Relaxed crystal structures

SrCaMoO5 (I4/mmm), relaxed in r2SCAN:
{"group": "I4/mmm", "cell": {"a": 5.764, "c": 14.051}, "sites": [["Sr", "4c", 0, 0.5, 0], ["Ca", "4d", 0, 0.5, 0.25], ["Mo", "4e", 0, 0, 0.1447], ["O", "4e", 0, 0, 0.269], ["O", "16m", 0.2235, 0.2235, 0.1141]]}

SrCaMoO5 (P21/c), relaxed in r2SCAN:
{"group": "P2_1/c", "cell": {"a": 10.065, "b": 7.28, "c": 7.344, "beta": 106.19}, "sites": [["Sr", "4e", 0.1635, 0.1183, 0.4922], ["Ca", "4e", 0.5227, 0.651, 0.171], ["Mo", "4e", 0.195, 0.5881, 0.4903], ["O", "4e", 0.2294, 0.4421, 0.6929], ["O", "4e", 0.108, 0.4405, 0.3036], ["O", "4e", 0.3524, 0.6611, 0.458], ["O", "4e", 0.0938, 0.7801, 0.5141], ["O", "4e", 0.4065, 0.3779, 0.1015]]}

SrCaMoO5 (Pna21), relaxed in r2SCAN:
{"group": "Pna2_1", "cell": {"a": 7.09, "b": 10.466, "c": 5.606}, "sites": [["Sr", "4a", 0.7051, 0.4069, 0.25], ["Ca", "4a", 0.9915, 0.7255, 0.2637], ["Mo", "4a", 0.1938, 0.4348, 0.2587], ["O", "4a", -0.0013, 0.5318, 0.0238], ["O", "4a", 0.3514, 0.4072, 0.009], ["O", "4a", 0.3403, 0.3628, 0.4898], ["O", "4a", 0.2689, 0.6111, 0.2946], ["O", "4a", 0.039, 0.3009, 0.1755]]}

SrCaMoO5 (P212121), relaxed in r2SCAN:
{"group": "P2_12_12_1", "cell": {"a": 7.153, "b": 5.61, "c": 10.528}, "sites": [["Sr", "4a", 0.6832, 0.2467, 0.1631], ["Ca", "4a", 1.0034, 0.2616, 0.4805], ["Mo", "4a", 0.1818, 0.2366, 0.1838], ["O", "4a", 0.0267, -0.1125, 0.2363], ["O", "4a", 0.3671, 0.0183, 0.1408], ["O", "4a", 0.2912, 0.5073, 0.1308], ["O", "4a", 0.2734, 0.2111, 0.3606], ["O", "4a", 0.0336, 0.1756, 0.0458]]}

SrCaMoO5 (Pna21), relaxed in r2SCAN:
{"group": "Pna2_1", "cell": {"a": 7.129, "b": 10.609, "c": 5.639}, "sites": [["Sr", "4a", 0.6858, 0.4119, 0.2467], ["Ca", "4a", 0.0051, 0.733, 0.2682], ["Mo", "4a", 0.1889, 0.4379, 0.2357], ["O", "4a", 0.0166, 0.4847, 0.8925], ["O", "4a", 0.3608, 0.3996, 0.0005], ["O", "4a", 0.3221, 0.3882, 0.488], ["O", "4a", 0.2722, 0.6168, 0.2025], ["O", "4a", 0.0418, 0.2982, 0.1891]]}

SrCaMoO5 (P21/c), relaxed in r2SCAN:
{"group": "P2_1/c", "cell": {"a": 6.775, "b": 10.54, "c": 6.494, "beta": 104.59}, "sites": [["Ca", "4e", 0.2706, 0.3404, 0.2315], ["Sr", "4e", 0.1843, 0.8423, 0.786], ["Mo", "4e", 0.2967, 0.9864, 0.2881], ["O", "4e", 0.2189, 0.0414, 1.0173], ["O", "4e", 0.3818, 0.8298, 0.1854], ["O", "4e", 0.2022, 0.1487, 0.3675], ["O", "4e", 0.58, 0.031, 0.3608], ["O", "4e", 0.0922, 0.8934, 0.3609]]}

SrCaMoO5 (P21/c), relaxed in r2SCAN:
{"group": "P2_1/n", "cell": {"a": 6.907, "b": 5.648, "c": 10.884, "beta": 97.54}, "sites": [["Ca", "4e", 0.8935, 1.032, 0.168], ["Sr", "4e", 0.2317, -0.0128, 0.4682], ["Mo", "4e", 0.4172, 0.9832, 0.1877], ["O", "4e", 0.2844, 0.645, 0.2418], ["O", "4e", 0.595, 0.7635, 0.1387], ["O", "4e", 0.5524, 0.2449, 0.1548], ["O", "4e", 0.5292, 0.9372, 0.3572], ["O", "4e", 0.2302, 0.9483, 0.0484]]}

SrCaMoO5 (C2), relaxed in r2SCAN:
{"group": "I2", "cell": {"a": 6.957, "b": 5.584, "c": 10.787, "beta": 96.65}, "sites": [["Sr", "4c", 0.9074, 0.9955, 0.1672], ["Ca", "4c", 0.2347, 0.0123, 0.4689], ["Mo", "4c", 0.4164, 0.9818, 0.1842], ["O", "4c", 0.2742, 0.6551, 0.2371], ["O", "4c", 0.5803, 0.7502, 0.1329], ["O", "4c", 0.5421, 0.2412, 0.1339], ["O", "4c", 0.538, 0.9588, 0.3567], ["O", "4c", 0.2207, 0.9469, 0.0521]]}

SrCaMoO5 (P21), relaxed in r2SCAN:
{"group": "P2_1", "cell": {"a": 7.79, "b": 5.361, "c": 11.199, "beta": 106.91}, "sites": [["Ca", "2a", 0.3617, 0.4731, 0.3817], ["Ca", "2a", 0.6623, 0.4188, 0.1161], ["Sr", "2a", 0.8432, 0.5194, 0.434], ["Sr", "2a", 0.1637, 0.3743, 0.0648], ["Mo", "2a", 0.0338, 0.9553, 0.25], ["Mo", "2a", 0.5291, 0.9329, 0.2482], ["O", "2a", 0.2506, 0.0895, 0.2551], ["O", "2a", 0.7378, 0.7988, 0.2407], ["O", "2a", 0.9796, 0.1706, 0.3621], ["O", "2a", -0.0135, 0.6905, 0.1373], ["O", "2a", 0.1151, 0.7241, 0.3829], ["O", "2a", 0.897, 0.1576, 0.1155], ["O", "2a", 0.5915, 0.25, 0.3137], ["O", "2a", 0.3899, 0.6568, 0.1882], ["O", "2a", 0.5571, 0.8072, 0.4163], ["O", "2a", 0.4553, 0.088, 0.0841]]}

SrCaMoO5 (P21/c), relaxed in r2SCAN:
{"group": "P2_1/n", "cell": {"a": 6.945, "b": 5.611, "c": 10.721, "beta": 95.42}, "sites": [["Sr", "4e", 0.906, 0.9974, 0.1674], ["Ca", "4e", 0.2354, 0.0152, 0.4719], ["Mo", "4e", 0.4153, 0.9798, 0.1833], ["O", "4e", 0.2798, 0.644, 0.2365], ["O", "4e", 0.5865, 0.7549, 0.1289], ["O", "4e", 0.5369, 0.243, 0.1352], ["O", "4e", 0.5348, 0.9555, 0.3553], ["O", "4e", 0.2226, 0.9365, 0.0516]]}

SrCaMoO5 (P-1), relaxed in r2SCAN:
{"group": "P-1", "cell": {"a": 5.572, "b": 5.71, "c": 35.399, "alpha": 89.6, "beta": 93.94, "gamma": 91.09}, "sites": [["Sr", "2i", 0.25, 0.7348, 0.0004], ["Sr", "2i", 0.7935, 0.1942, 0.1174], ["Sr", "2i", 0.3583, 0.7704, 0.2323], ["Sr", "2i", 0.4431, 0.7555, 0.3746], ["Sr", "2i", 0.9821, 0.7517, 0.4594], ["Ca", "2i", 0.2748, 0.2253, 0.0597], ["Ca", "2i", 0.2961, 0.6818, 0.1171], ["Ca", "2i", 0.8265, 0.7394, 0.175], ["Ca", "2i", 0.8586, 0.2897, 0.2298], ["Ca", "2i", 0.4126, 0.2533, 0.3013], ["Mo", "2i", 0.7779, 0.7343, 0.0596], ["Mo", "2i", 0.3305, 0.2366, 0.1769], ["Mo", "2i", 0.9078, 0.748, 0.2891], ["Mo", "2i", 0.9447, 0.2531, 0.3786], ["Mo", "2i", 0.4823, 0.2514, 0.4582], ["O", "2i", 0.8892, 0.7616, 0.1124], ["O", "2i", 0.6936, 0.7274, 0.0054], ["O", "2i", 0.9349, 0.0241, 0.0503], ["O", "2i", 0.6039, 0.4517, 0.0672], ["O", "2i", 0.4906, 0.897, 0.07], ["O", "2i", 0.0545, 0.5561, 0.053], ["O", "2i", 0.4232, 0.2213, 0.2296], ["O", "2i", 0.2365, 0.2719, 0.1229], ["O", "2i", 0.6228, 0.4007, 0.1697], ["O", "2i", 0.047, 0.061, 0.1875], ["O", "2i", 0.1622, 0.5201, 0.1824], ["O", "2i", 0.4795, 0.9455, 0.1642], ["O", "2i", 0.7759, 0.6783, 0.238], ["O", "2i", 0.1842, 0.8971, 0.3097], ["O", "2i", 0.7032, 0.6075, 0.3191], ["O", "2i", 0.1157, 0.5071, 0.2741], ["O", "2i", 0.7652, 0.0281, 0.2784], ["O", "2i", 0.171, 0.3765, 0.3512], ["O", "2i", 0.6911, 0.1298, 0.3523], ["O", "2i", 0.0863, 0.0156, 0.4037], ["O", "2i", 0.8312, 0.4841, 0.4053], ["O", "2i", 0.7253, 0.3811, 0.4864], ["O", "2i", 0.2607, 0.1203, 0.4859], ["O", "2i", 0.6, 0.0235, 0.4313], ["O", "2i", 0.3414, 0.4786, 0.4307]]}

SrCaMoO5 (P212121), relaxed in r2SCAN:
{"group": "P2_12_12_1", "cell": {"a": 5.861, "b": 7.315, "c": 10.575}, "sites": [["Sr", "4a", 0.0099, 0.1454, 0.1814], ["Ca", "4a", 0.0568, 0.6408, 0.9478], ["Mo", "4a", 0.0519, 0.074, 0.8586], ["O", "4a", 0.0904, 0.283, 0.9415], ["O", "4a", 0.0879, 0.439, 0.5134], ["O", "4a", 0.2046, 0.0915, 0.3883], ["O", "4a", 0.211, 0.5785, 0.7356], ["O", "4a", 0.2211, 0.1279, 0.7094]]}

SrCaWO5 (P212121), relaxed in r2SCAN:
{"group": "P2_12_12_1", "cell": {"a": 7.192, "b": 5.538, "c": 10.591}, "sites": [["Sr", "4a", 0.6835, 0.2391, 0.1615], ["Ca", "4a", 1.0038, 0.261, 0.4827], ["W", "4a", 0.1791, 0.2297, 0.1855], ["O", "4a", 0.0307, -0.0942, 0.2396], ["O", "4a", 0.368, 0.0169, 0.1422], ["O", "4a", 0.2891, 0.5064, 0.1314], ["O", "4a", 0.2705, 0.223, 0.361], ["O", "4a", 0.0335, 0.1784, 0.0441]]}

SrCaWO5 (P212121), relaxed in r2SCAN:
{"group": "P2_12_12_1", "cell": {"a": 5.881, "b": 7.316, "c": 10.608}, "sites": [["Sr", "4a", 0.0091, 0.1435, 0.1822], ["Ca", "4a", 0.0571, 0.6397, 0.9487], ["W", "4a", 0.0516, 0.0735, 0.8586], ["O", "4a", 0.0894, 0.2836, 0.9418], ["O", "4a", 0.0886, 0.4388, 0.5128], ["O", "4a", 0.2049, 0.0909, 0.3883], ["O", "4a", 0.2123, 0.5789, 0.7355], ["O", "4a", 0.2193, 0.1295, 0.7093]]}

SrCaMoO5 (P212121), relaxed in r2SCAN+rVV10:
{"group": "P2_12_12_1", "cell": {"a": 5.85, "b": 7.249, "c": 10.518}, "sites": [["Sr", "4a", 0.0113, 0.1464, 0.1802], ["Ca", "4a", 0.0589, 0.6401, 0.9494], ["Mo", "4a", 0.0518, 0.0754, 0.8577], ["O", "4a", 0.0884, 0.2865, 0.9412], ["O", "4a", 0.0853, 0.4394, 0.5126], ["O", "4a", 0.2029, 0.09, 0.3875], ["O", "4a", 0.2124, 0.578, 0.7359], ["O", "4a", 0.2203, 0.1303, 0.7078]]}
